Relaxed structures from a DFT study of octafluorocyclobutane adsorbed on bare θ-TaN(0001), ending in Ta

They can include metastable forms and reference structures, such as a clean host or a free molecule. Learned potentials proposed many of the starting structures, and made any amorphous part.

A slab (C4F8N36Ta48), relaxed in r2SCAN+rVV10 with the first 36 atoms held:
96
Lattice="10.1499 0 0 -5.0749 8.79 0 0 0 30" pbc="T T F"
Ta 0 0 5
Ta 5.075 0 5
Ta 2.537 1.465 5
Ta 7.612 1.465 5
Ta 0 2.93 5
Ta 5.075 2.93 5
Ta -2.537 4.395 5
Ta 2.537 4.395 5
Ta 0 5.86 5
Ta 5.075 5.86 5
Ta -2.537 7.325 5
Ta 2.537 7.325 5
N 3.383 0 6.44
N 8.458 0 6.44
N 0.846 1.465 6.44
N 5.921 1.465 6.44
N -1.692 2.93 6.44
N 3.383 2.93 6.44
N 0.846 4.395 6.44
N 5.921 4.395 6.44
N -1.692 5.86 6.44
N 3.383 5.86 6.44
N -4.229 7.325 6.44
N 0.846 7.325 6.44
Ta 0 0 7.88
Ta 5.075 0 7.88
Ta 2.537 1.465 7.88
Ta 7.612 1.465 7.88
Ta 0 2.93 7.88
Ta 5.075 2.93 7.88
Ta -2.537 4.395 7.88
Ta 2.537 4.395 7.88
Ta 0 5.86 7.88
Ta 5.075 5.86 7.88
Ta -2.537 7.325 7.88
Ta 2.537 7.325 7.88
N 3.383 -0.001 9.323
N 8.458 -0.001 9.323
N 0.845 1.464 9.323
N 5.92 1.464 9.323
N -1.692 2.929 9.323
N 3.383 2.929 9.323
N 0.845 4.394 9.323
N 5.92 4.394 9.322
N -1.692 5.859 9.323
N 3.382 5.859 9.323
N -4.23 7.324 9.323
N 0.845 7.324 9.323
Ta 0 0 10.77
Ta 5.075 0 10.769
Ta 2.537 1.465 10.769
Ta 7.613 1.465 10.77
Ta 0 2.93 10.77
Ta 5.075 2.93 10.769
Ta -2.537 4.395 10.769
Ta 2.538 4.395 10.77
Ta 0 5.86 10.77
Ta 5.075 5.86 10.769
Ta -2.538 7.325 10.769
Ta 2.537 7.325 10.77
N 0.845 1.464 12.178
N 5.92 1.463 12.178
N -1.692 2.929 12.178
N 3.382 2.929 12.178
N 0.846 4.395 12.179
N 5.92 4.394 12.178
N -1.692 5.859 12.178
N 3.382 5.858 12.178
N 0.845 7.323 12.178
N 5.92 7.324 12.178
N -1.693 8.789 12.178
N 3.382 8.788 12.179
Ta 2.537 1.461 13.644
Ta 7.611 1.463 13.646
Ta -0.001 2.928 13.646
Ta 5.074 2.926 13.645
Ta 2.537 4.392 13.647
Ta 7.609 4.393 13.644
Ta -0.003 5.858 13.647
Ta 5.074 5.857 13.644
Ta -2.541 7.322 13.645
Ta 2.536 7.323 13.646
Ta -0.002 8.788 13.644
Ta 5.074 8.788 13.646
F 2.75 4.27 16.935
F -0.213 5.979 16.936
F 0.255 3.369 17.315
F 2.286 6.889 17.273
C 2.235 4.582 18.136
C 0.315 5.69 18.137
C 1.829 6.097 18.245
C 0.722 4.177 18.268
F 3.033 4.134 19.102
F -0.472 6.156 19.102
F 2.129 6.616 19.44
F 0.435 3.68 19.476

A slab (C4F8N36Ta48), relaxed in r2SCAN+rVV10 with the first 36 atoms held:
96
Lattice="10.1499 0 0 -5.0749 8.79 0 0 0 30" pbc="T T F"
Ta 0 0 5
Ta 5.075 0 5
Ta 2.537 1.465 5
Ta 7.612 1.465 5
Ta 0 2.93 5
Ta 5.075 2.93 5
Ta -2.537 4.395 5
Ta 2.537 4.395 5
Ta 0 5.86 5
Ta 5.075 5.86 5
Ta -2.537 7.325 5
Ta 2.537 7.325 5
N 3.383 0 6.44
N 8.458 0 6.44
N 0.846 1.465 6.44
N 5.921 1.465 6.44
N -1.692 2.93 6.44
N 3.383 2.93 6.44
N 0.846 4.395 6.44
N 5.921 4.395 6.44
N -1.692 5.86 6.44
N 3.383 5.86 6.44
N -4.229 7.325 6.44
N 0.846 7.325 6.44
Ta 0 0 7.88
Ta 5.075 0 7.88
Ta 2.537 1.465 7.88
Ta 7.612 1.465 7.88
Ta 0 2.93 7.88
Ta 5.075 2.93 7.88
Ta -2.537 4.395 7.88
Ta 2.537 4.395 7.88
Ta 0 5.86 7.88
Ta 5.075 5.86 7.88
Ta -2.537 7.325 7.88
Ta 2.537 7.325 7.88
N 8.458 -0.001 9.323
N 0.845 1.464 9.323
N 5.92 1.464 9.323
N -1.692 2.929 9.323
N 3.383 2.929 9.323
N 0.845 4.394 9.323
N 5.92 4.394 9.323
N -1.692 5.859 9.323
N 3.383 5.859 9.323
N -4.229 7.324 9.323
N 0.845 7.324 9.323
N -1.692 8.789 9.323
Ta 0 0 10.77
Ta 5.075 0 10.769
Ta 2.537 1.465 10.769
Ta 7.612 1.465 10.77
Ta 0 2.93 10.77
Ta 5.075 2.93 10.769
Ta -2.538 4.395 10.77
Ta 2.537 4.395 10.769
Ta 0 5.86 10.769
Ta 5.075 5.86 10.77
Ta -2.538 7.325 10.77
Ta 2.538 7.325 10.769
N 0.845 1.463 12.178
N 5.92 1.464 12.178
N 3.382 2.929 12.177
N 8.457 2.929 12.179
N 0.845 4.393 12.178
N 5.92 4.394 12.178
N -1.693 5.859 12.178
N 3.383 5.859 12.178
N 0.845 7.324 12.177
N 5.92 7.323 12.179
N -1.693 8.789 12.178
N 3.383 8.789 12.178
Ta 2.537 1.463 13.644
Ta 7.611 1.462 13.646
Ta -0.002 2.927 13.646
Ta 5.074 2.927 13.644
Ta 2.534 4.393 13.645
Ta 7.611 4.392 13.646
Ta -0.001 5.856 13.645
Ta 5.072 5.857 13.647
Ta -2.538 7.323 13.647
Ta 2.534 7.322 13.644
Ta -0.001 8.788 13.645
Ta 5.073 8.787 13.646
F 4.82 5.769 16.925
F -2.366 7.487 16.931
F 7.32 4.868 17.267
F 5.284 8.382 17.297
C 5.346 6.064 18.126
C -2.886 7.175 18.129
C 6.861 5.659 18.238
C 5.749 7.577 18.254
F 4.558 5.598 19.092
F -2.094 7.626 19.098
F 7.159 5.141 19.435
F 5.457 8.078 19.46

A slab (C4F8N36Ta48), relaxed in r2SCAN+rVV10 with the first 36 atoms held:
96
Lattice="10.1499 0 0 -5.0749 8.79 0 0 0 30" pbc="T T F"
Ta 0 0 5
Ta 5.075 0 5
Ta 2.537 1.465 5
Ta 7.612 1.465 5
Ta 0 2.93 5
Ta 5.075 2.93 5
Ta -2.537 4.395 5
Ta 2.537 4.395 5
Ta 0 5.86 5
Ta 5.075 5.86 5
Ta -2.537 7.325 5
Ta 2.537 7.325 5
N 3.383 0 6.44
N 8.458 0 6.44
N 0.846 1.465 6.44
N 5.921 1.465 6.44
N -1.692 2.93 6.44
N 3.383 2.93 6.44
N 0.846 4.395 6.44
N 5.921 4.395 6.44
N -1.692 5.86 6.44
N 3.383 5.86 6.44
N -4.229 7.325 6.44
N 0.846 7.325 6.44
Ta 0 0 7.88
Ta 5.075 0 7.88
Ta 2.537 1.465 7.88
Ta 7.612 1.465 7.88
Ta 0 2.93 7.88
Ta 5.075 2.93 7.88
Ta -2.537 4.395 7.88
Ta 2.537 4.395 7.88
Ta 0 5.86 7.88
Ta 5.075 5.86 7.88
Ta -2.537 7.325 7.88
Ta 2.537 7.325 7.88
N 3.383 -0.001 9.322
N 0.845 1.464 9.323
N 5.92 1.464 9.323
N -1.692 2.929 9.323
N 3.383 2.929 9.323
N 0.845 4.394 9.323
N 5.92 4.394 9.323
N -1.692 5.859 9.323
N 3.383 5.859 9.323
N -4.229 7.324 9.322
N 0.845 7.324 9.323
N 3.383 8.789 9.322
Ta 0 0 10.769
Ta 5.075 0 10.769
Ta 2.538 1.465 10.769
Ta 7.613 1.465 10.769
Ta 0 2.93 10.77
Ta 5.075 2.93 10.77
Ta -2.538 4.395 10.77
Ta 2.538 4.395 10.77
Ta 0 5.86 10.77
Ta 5.075 5.86 10.77
Ta -2.537 7.325 10.769
Ta 2.538 7.325 10.77
N 0.845 1.464 12.177
N 5.92 1.463 12.178
N 3.384 2.929 12.178
N 8.457 2.929 12.178
N 0.845 4.393 12.179
N 5.919 4.393 12.181
N -1.693 5.858 12.178
N 3.384 5.859 12.178
N -4.23 7.324 12.177
N 0.845 7.323 12.177
N -1.692 8.788 12.177
N 3.382 8.789 12.177
Ta 2.536 1.463 13.644
Ta 7.612 1.459 13.644
Ta -0.002 2.927 13.646
Ta 5.073 2.926 13.649
Ta 2.536 4.392 13.646
Ta 7.611 4.392 13.647
Ta -0.003 5.857 13.646
Ta 5.073 5.86 13.647
Ta -2.538 7.325 13.643
Ta 2.536 7.322 13.646
Ta 0 8.785 13.644
Ta 5.075 8.788 13.644
F 5.134 2.671 16.863
F 5.432 6.03 17.006
F 7.043 4.548 17.192
F 3.564 4.125 17.358
C 4.812 3.722 17.625
C 5.829 4.917 17.626
C 5.049 3.546 19.167
C 5.762 4.944 19.195
F 5.903 2.548 19.426
F 4.946 5.909 19.639
F 6.929 4.997 19.83
F 3.957 3.426 19.917

A slab (C4F8N36Ta48), relaxed in r2SCAN+rVV10 with the first 36 atoms held:
96
Lattice="10.1499 0 0 -5.0749 8.79 0 0 0 30" pbc="T T F"
Ta 0 0 5
Ta 5.075 0 5
Ta 2.537 1.465 5
Ta 7.612 1.465 5
Ta 0 2.93 5
Ta 5.075 2.93 5
Ta -2.537 4.395 5
Ta 2.537 4.395 5
Ta 0 5.86 5
Ta 5.075 5.86 5
Ta -2.537 7.325 5
Ta 2.537 7.325 5
N 3.383 0 6.44
N 8.458 0 6.44
N 0.846 1.465 6.44
N 5.921 1.465 6.44
N -1.692 2.93 6.44
N 3.383 2.93 6.44
N 0.846 4.395 6.44
N 5.921 4.395 6.44
N -1.692 5.86 6.44
N 3.383 5.86 6.44
N -4.229 7.325 6.44
N 0.846 7.325 6.44
Ta 0 0 7.88
Ta 5.075 0 7.88
Ta 2.537 1.465 7.88
Ta 7.612 1.465 7.88
Ta 0 2.93 7.88
Ta 5.075 2.93 7.88
Ta -2.537 4.395 7.88
Ta 2.537 4.395 7.88
Ta 0 5.86 7.88
Ta 5.075 5.86 7.88
Ta -2.537 7.325 7.88
Ta 2.537 7.325 7.88
N 8.456 0.001 9.325
N 0.844 1.466 9.325
N 5.918 1.464 9.325
N -1.693 2.931 9.324
N 3.384 2.929 9.325
N 0.847 4.395 9.325
N 5.921 4.394 9.328
N -1.692 5.858 9.328
N 3.386 5.859 9.325
N -4.229 7.323 9.324
N 0.844 7.323 9.325
N -1.694 8.787 9.324
Ta -0.003 0.004 10.765
Ta 2.535 1.464 10.765
Ta 7.608 1.466 10.766
Ta 0.001 2.934 10.767
Ta 5.074 2.927 10.77
Ta -2.537 4.394 10.772
Ta 2.544 4.396 10.769
Ta 0.003 5.858 10.771
Ta 5.078 5.861 10.772
Ta -2.54 7.322 10.772
Ta 2.538 7.326 10.766
Ta -0.005 8.785 10.769
N 3.373 0.001 12.182
N 8.455 0.004 12.18
N 0.841 1.468 12.179
N 5.912 1.459 12.182
N -1.69 2.927 12.185
N 3.384 2.922 12.185
N 0.854 4.396 12.184
N 5.921 4.387 12.212
N -1.686 5.854 12.211
N 3.386 5.868 12.183
N 0.852 7.318 12.184
N 5.914 7.335 12.184
Ta 5.095 0.032 13.644
Ta 7.628 1.446 13.64
Ta 2.545 1.461 13.641
Ta 0.008 2.902 13.645
Ta 5.057 2.906 13.644
Ta -2.513 4.355 13.63
Ta 2.499 4.39 13.643
Ta 0.032 5.862 13.643
Ta 5.03 5.896 13.642
Ta 2.529 7.315 13.644
Ta -2.55 7.38 13.64
Ta 5.083 8.771 13.64
F 5.934 4.419 14.997
F -1.745 5.873 14.998
F -0.062 2.435 16.819
F 7.388 2.225 17.054
F -0.027 5.587 17.292
C -0.859 4.612 17.543
F 6.96 5.345 17.551
C -2.191 4.51 17.653
C -0.608 3.163 17.824
C 7.979 3.042 17.956
F 0.08 2.871 18.942
F 7.544 2.669 19.174

A slab (C4F8N36Ta48), relaxed in rev-vdW-DF2 with the first 36 atoms held:
96
Lattice="10.1844 0 0 -5.0922 8.8199 0 0 0 30.102" pbc="T T F"
Ta 0 0 5.017
Ta 5.092 0 5.017
Ta 2.546 1.47 5.017
Ta 7.638 1.47 5.017
Ta 0 2.94 5.017
Ta 5.092 2.94 5.017
Ta -2.546 4.41 5.017
Ta 2.546 4.41 5.017
Ta 0 5.88 5.017
Ta 5.092 5.88 5.017
Ta -2.546 7.35 5.017
Ta 2.546 7.35 5.017
N 3.394 0 6.462
N 8.487 0 6.462
N 0.849 1.47 6.462
N 5.941 1.47 6.462
N -1.698 2.94 6.462
N 3.395 2.94 6.462
N 0.849 4.41 6.462
N 5.941 4.41 6.462
N -1.698 5.88 6.462
N 3.394 5.88 6.462
N -4.243 7.35 6.462
N 0.849 7.35 6.462
Ta 0 0 7.907
Ta 5.092 0 7.907
Ta 2.546 1.47 7.907
Ta 7.638 1.47 7.907
Ta 0 2.94 7.907
Ta 5.092 2.94 7.907
Ta -2.546 4.41 7.907
Ta 2.546 4.41 7.907
Ta 0 5.88 7.907
Ta 5.092 5.88 7.907
Ta -2.546 7.35 7.907
Ta 2.546 7.35 7.907
N 3.394 -0.001 9.355
N 8.486 -0.001 9.354
N 0.848 1.469 9.355
N 5.94 1.47 9.355
N -1.698 2.939 9.355
N 3.394 2.939 9.355
N 0.848 4.409 9.355
N 5.941 4.409 9.355
N -1.698 5.879 9.355
N 3.394 5.879 9.354
N -4.244 7.349 9.354
N 0.848 7.349 9.355
Ta 0 0 10.805
Ta 5.092 0 10.806
Ta 2.546 1.47 10.806
Ta 7.638 1.47 10.806
Ta 0 2.94 10.805
Ta 5.092 2.94 10.806
Ta -2.546 4.41 10.806
Ta 2.546 4.41 10.806
Ta 0 5.88 10.806
Ta 5.092 5.88 10.805
Ta -2.546 7.35 10.806
Ta 2.546 7.35 10.806
N 0.847 1.469 12.221
N 5.94 1.469 12.222
N 3.394 2.938 12.221
N 8.486 2.939 12.221
N 0.848 4.409 12.221
N 5.94 4.409 12.221
N -1.698 5.879 12.221
N 3.394 5.879 12.221
N 0.848 7.349 12.221
N 5.94 7.349 12.221
N -1.698 8.819 12.221
N 3.394 8.819 12.221
Ta 2.544 1.468 13.688
Ta 7.637 1.468 13.688
Ta -0.002 2.938 13.688
Ta 5.091 2.938 13.689
Ta 2.545 4.409 13.688
Ta 7.637 4.408 13.688
Ta -0.001 5.878 13.688
Ta 5.091 5.878 13.688
Ta -2.547 7.347 13.688
Ta 2.545 7.348 13.688
Ta -0.001 8.818 13.689
Ta 5.091 8.818 13.688
F -0.03 3.187 17.164
F 5.109 8.538 17.156
F 8.142 1.424 17.476
F 2.023 1.48 17.506
C -0.001 0.334 18.359
C -0.031 2.565 18.365
C 9.052 1.434 18.465
C 1.099 1.464 18.482
F 5.097 8.24 19.341
F -0.051 3.474 19.35
F 8.434 1.423 19.663
F 1.699 1.47 19.688

A slab (C4F8N36Ta48), relaxed in vdW-DF2 with the first 36 atoms held:
96
Lattice="10.427 0 0 -5.2135 9.03 0 0 0 30.819" pbc="T T F"
Ta 0 0 5.137
Ta 5.214 0 5.137
Ta 2.606 1.505 5.137
Ta 7.82 1.505 5.137
Ta 0 3.01 5.137
Ta 5.214 3.01 5.137
Ta -2.606 4.515 5.137
Ta 2.606 4.515 5.137
Ta 0 6.02 5.137
Ta 5.213 6.02 5.137
Ta -2.606 7.525 5.137
Ta 2.606 7.525 5.137
N 3.475 0 6.616
N 8.689 0 6.616
N 0.869 1.505 6.616
N 6.083 1.505 6.616
N -1.738 3.01 6.616
N 3.475 3.01 6.616
N 0.869 4.515 6.616
N 6.083 4.515 6.616
N -1.738 6.02 6.616
N 3.475 6.02 6.616
N -4.345 7.525 6.616
N 0.869 7.525 6.616
Ta 0 0 8.095
Ta 5.214 0 8.095
Ta 2.606 1.505 8.095
Ta 7.82 1.505 8.095
Ta 0 3.01 8.095
Ta 5.214 3.01 8.095
Ta -2.606 4.515 8.095
Ta 2.606 4.515 8.095
Ta 0 6.02 8.095
Ta 5.213 6.02 8.095
Ta -2.606 7.525 8.095
Ta 2.606 7.525 8.095
N 3.475 -0.001 9.577
N 8.688 -0.001 9.577
N 0.868 1.504 9.577
N 6.082 1.504 9.577
N -1.738 3.009 9.577
N 3.475 3.009 9.577
N 0.869 4.514 9.577
N 6.082 4.514 9.577
N -1.738 6.019 9.577
N 3.475 6.019 9.577
N -4.345 7.524 9.577
N 0.868 7.524 9.577
Ta 0 0 11.063
Ta 5.213 0 11.064
Ta 2.607 1.505 11.064
Ta 7.82 1.505 11.064
Ta 0 3.01 11.064
Ta 5.213 3.01 11.064
Ta -2.607 4.515 11.064
Ta 2.607 4.515 11.064
Ta 0 6.02 11.064
Ta 5.214 6.02 11.064
Ta -2.607 7.525 11.064
Ta 2.607 7.525 11.064
N 0.867 1.503 12.503
N 6.082 1.503 12.503
N 3.475 3.008 12.503
N 8.688 3.008 12.503
N 0.868 4.513 12.502
N 6.081 4.513 12.503
N -1.739 6.018 12.503
N 3.475 6.018 12.503
N 0.868 7.523 12.503
N 6.081 7.523 12.502
N -1.739 9.029 12.503
N 3.475 9.028 12.502
Ta 2.605 1.502 14.022
Ta 7.818 1.502 14.022
Ta -0.002 3.007 14.021
Ta 5.211 3.007 14.023
Ta 2.605 4.513 14.021
Ta 7.818 4.512 14.022
Ta -0.001 6.017 14.022
Ta 5.212 6.017 14.022
Ta -2.608 7.521 14.021
Ta 2.605 7.522 14.022
Ta -0.002 9.027 14.023
Ta 5.211 9.027 14.02
F 0.136 3.277 17.565
F 5.379 8.711 17.558
F 2.173 1.496 17.788
F 8.561 1.462 17.829
C 0.172 0.354 18.752
C 1.287 1.486 18.824
C 9.467 1.468 18.847
C 0.154 2.6 18.756
F 0.157 3.488 19.784
F 5.404 8.493 19.777
F 1.964 1.49 20.008
F 8.814 1.46 20.044

A slab (C4F8N36Ta48), relaxed in rev-vdW-DF2 with the first 36 atoms held:
96
Lattice="10.1844 0 0 -5.0922 8.8199 0 0 0 30.102" pbc="T T F"
Ta 0 0 5.017
Ta 5.092 0 5.017
Ta 2.546 1.47 5.017
Ta 7.638 1.47 5.017
Ta 0 2.94 5.017
Ta 5.092 2.94 5.017
Ta -2.546 4.41 5.017
Ta 2.546 4.41 5.017
Ta 0 5.88 5.017
Ta 5.092 5.88 5.017
Ta -2.546 7.35 5.017
Ta 2.546 7.35 5.017
N 3.394 0 6.462
N 8.487 0 6.462
N 0.849 1.47 6.462
N 5.941 1.47 6.462
N -1.698 2.94 6.462
N 3.395 2.94 6.462
N 0.849 4.41 6.462
N 5.941 4.41 6.462
N -1.698 5.88 6.462
N 3.394 5.88 6.462
N -4.243 7.35 6.462
N 0.849 7.35 6.462
Ta 0 0 7.907
Ta 5.092 0 7.907
Ta 2.546 1.47 7.907
Ta 7.638 1.47 7.907
Ta 0 2.94 7.907
Ta 5.092 2.94 7.907
Ta -2.546 4.41 7.907
Ta 2.546 4.41 7.907
Ta 0 5.88 7.907
Ta 5.092 5.88 7.907
Ta -2.546 7.35 7.907
Ta 2.546 7.35 7.907
N 8.486 0.001 9.357
N 0.848 1.471 9.357
N 5.939 1.469 9.357
N -1.699 2.941 9.355
N 3.396 2.94 9.356
N 0.85 4.411 9.357
N 5.942 4.41 9.359
N -1.698 5.878 9.359
N 3.397 5.88 9.357
N -4.243 7.348 9.356
N 0.847 7.349 9.356
N -1.699 8.817 9.357
Ta -0.003 0.004 10.801
Ta 2.544 1.469 10.802
Ta 7.633 1.472 10.803
Ta 0 2.944 10.803
Ta 5.092 2.937 10.806
Ta -2.546 4.409 10.807
Ta 2.553 4.411 10.805
Ta 0.002 5.879 10.806
Ta 5.096 5.881 10.808
Ta -2.549 7.347 10.808
Ta 2.547 7.351 10.802
Ta -0.005 8.814 10.805
N 3.385 0.001 12.225
N 8.484 0.003 12.222
N 0.844 1.473 12.221
N 5.932 1.465 12.225
N -1.697 2.939 12.227
N 3.396 2.932 12.228
N 0.856 4.413 12.225
N 3.398 5.888 12.225
N 0.854 7.343 12.227
N -4.25 7.359 12.228
N 5.941 4.402 12.253
N -1.693 5.874 12.252
Ta 5.113 0.032 13.688
Ta 2.553 1.466 13.686
Ta 7.655 1.452 13.682
Ta 0.006 2.913 13.683
Ta 5.073 2.915 13.687
Ta -2.523 4.372 13.675
Ta 2.507 4.405 13.687
Ta 0.033 5.882 13.684
Ta 5.049 5.916 13.684
Ta 2.539 7.339 13.688
Ta -2.558 7.405 13.684
Ta 5.1 8.801 13.685
F 5.948 4.428 15.061
F -1.738 5.887 15.064
F -0.128 2.387 17.099
F 7.327 2.279 17.271
F 0.006 5.56 17.521
F 6.997 5.432 17.725
C -0.87 4.612 17.774
C -2.214 4.558 17.86
C -0.674 3.154 18.085
C 7.931 3.09 18.185
F -0.015 2.86 19.235
F 7.448 2.749 19.407

A slab (C4F8N36Ta48), relaxed in vdW-DF2 with the first 36 atoms held:
96
Lattice="10.427 0 0 -5.2135 9.03 0 0 0 30.819" pbc="T T F"
Ta 0 0 5.137
Ta 5.214 0 5.137
Ta 2.606 1.505 5.137
Ta 7.82 1.505 5.137
Ta 0 3.01 5.137
Ta 5.214 3.01 5.137
Ta -2.606 4.515 5.137
Ta 2.606 4.515 5.137
Ta 0 6.02 5.137
Ta 5.213 6.02 5.137
Ta -2.606 7.525 5.137
Ta 2.606 7.525 5.137
N 3.475 0 6.616
N 8.689 0 6.616
N 0.869 1.505 6.616
N 6.083 1.505 6.616
N -1.738 3.01 6.616
N 3.475 3.01 6.616
N 0.869 4.515 6.616
N 6.083 4.515 6.616
N -1.738 6.02 6.616
N 3.475 6.02 6.616
N -4.345 7.525 6.616
N 0.869 7.525 6.616
Ta 0 0 8.095
Ta 5.214 0 8.095
Ta 2.606 1.505 8.095
Ta 7.82 1.505 8.095
Ta 0 3.01 8.095
Ta 5.214 3.01 8.095
Ta -2.606 4.515 8.095
Ta 2.606 4.515 8.095
Ta 0 6.02 8.095
Ta 5.213 6.02 8.095
Ta -2.606 7.525 8.095
Ta 2.606 7.525 8.095
N 8.688 0.001 9.579
N 0.867 1.506 9.579
N 6.08 1.504 9.58
N -1.74 3.011 9.578
N 3.477 3.01 9.579
N 0.87 4.516 9.579
N 6.083 4.514 9.583
N -1.739 6.018 9.583
N 3.479 6.019 9.58
N -4.344 7.523 9.579
N 0.867 7.523 9.579
N -1.74 9.026 9.579
Ta -0.004 0.006 11.059
Ta 2.603 1.504 11.06
Ta 7.814 1.507 11.06
Ta 0.001 3.016 11.06
Ta 5.213 3.007 11.065
Ta -2.607 4.514 11.066
Ta 2.616 4.517 11.063
Ta 0.003 6.019 11.064
Ta 5.219 6.021 11.068
Ta -2.61 7.521 11.067
Ta 2.609 7.527 11.06
Ta -0.007 9.023 11.063
N 8.684 0.007 12.505
N 0.862 1.511 12.504
N 6.068 1.496 12.508
N -1.74 3.012 12.511
N 3.479 2.999 12.512
N 0.882 4.521 12.508
N 6.085 4.503 12.542
N -1.731 6.01 12.542
N 3.484 6.032 12.509
N 0.877 7.515 12.511
N 6.074 7.538 12.513
N -1.754 9.029 12.509
Ta 5.238 0.037 14.021
Ta 2.614 1.501 14.018
Ta 7.839 1.482 14.013
Ta 0.008 2.979 14.015
Ta 5.187 2.974 14.02
Ta -2.576 4.463 14.006
Ta 2.56 4.509 14.02
Ta 0.046 6.022 14.017
Ta 5.159 6.067 14.02
Ta 2.599 7.514 14.02
Ta -2.623 7.595 14.019
Ta 5.222 9.009 14.017
F 6.092 4.542 15.417
F -1.782 6.03 15.419
F -0.408 2.642 17.626
F 7.253 2.636 17.672
F -0.181 5.839 17.976
F 7.025 5.834 18.033
C -2.459 4.919 18.247
C -1.114 4.921 18.223
C -0.981 3.462 18.58
C 7.854 3.458 18.608
F -0.373 3.17 19.78
F 7.288 3.163 19.826
